Relaxed structures: Cu(001) on NbC(001) (rock salt structure)

The metal film is strained to fit the substrate, and the learned potential PET-MAD placed it. DFT then relaxed the substrate's upper half and the film's two nearest planes, with the rest of the film rigid.

The substrate's slab alone (20 C and 20 Nb atoms), relaxed in r2SCAN+rVV10:
40
Lattice="3.1645 6.3291 0 -6.3291 3.1645 0 0 0 25.3909" pbc="T T F"
C -3.165 3.163 5.5
C -0.001 3.163 5.5
C -3.165 6.328 5.5
C -0.001 6.328 5.5
C 3.164 6.328 5.5
Nb -1.583 1.582 5.676
Nb -4.747 4.746 5.676
Nb -1.583 4.746 5.676
Nb 1.582 4.746 5.676
Nb -1.583 7.911 5.676
Nb 0 0 7.774
C -1.582 1.582 7.774
Nb -3.165 3.165 7.774
Nb 0 3.164 7.774
C -4.747 4.747 7.774
C -1.582 4.747 7.774
C 1.582 4.747 7.774
Nb -3.164 6.329 7.774
Nb 0 6.329 7.774
C -1.582 7.911 7.774
Nb -1.583 1.581 9.946
Nb -4.748 4.745 9.946
Nb -1.583 4.745 9.946
Nb 1.581 4.745 9.946
Nb -1.583 7.91 9.946
C -3.166 3.163 10.055
C -0.001 3.163 10.055
C -3.166 6.328 10.055
C -0.001 6.328 10.055
C 3.164 6.328 10.055
Nb -3.165 3.163 12.109
Nb -0.001 3.163 12.109
Nb -3.165 6.328 12.109
Nb -0.001 6.328 12.109
Nb 3.163 6.328 12.109
C -1.583 1.581 12.276
C -4.748 4.745 12.276
C -1.583 4.745 12.276
C 1.581 4.745 12.276
C -1.583 7.91 12.276

The strained film alone (32 Cu atoms), relaxed in r2SCAN+rVV10:
32
Lattice="3.1645 6.3291 0 -6.3291 3.1645 0 0 0 25.3909" pbc="T T F"
Cu -0.283 1.632 14.544
Cu -3.448 3.214 14.544
Cu -1.075 4.005 14.544
Cu 1.299 4.796 14.544
Cu -4.239 5.587 14.544
Cu -1.866 6.378 14.544
Cu 0.508 7.17 14.544
Cu -2.657 8.752 14.544
Cu -1.865 2.423 16.299
Cu 0.508 3.214 16.299
Cu -5.03 4.005 16.299
Cu -2.656 4.796 16.299
Cu -0.283 5.587 16.299
Cu 2.091 6.378 16.299
Cu -3.447 7.169 16.299
Cu -1.074 7.961 16.299
Cu -0.283 1.632 18.128
Cu -3.447 3.215 18.128
Cu -1.074 4.006 18.128
Cu 1.299 4.797 18.128
Cu -4.239 5.588 18.128
Cu -1.865 6.379 18.128
Cu 0.508 7.17 18.128
Cu -2.656 8.752 18.128
Cu -1.865 2.423 19.909
Cu 0.508 3.215 19.909
Cu -5.03 4.006 19.909
Cu -2.656 4.797 19.909
Cu -0.283 5.588 19.909
Cu 2.09 6.379 19.909
Cu -3.447 7.17 19.909
Cu -1.074 7.961 19.909
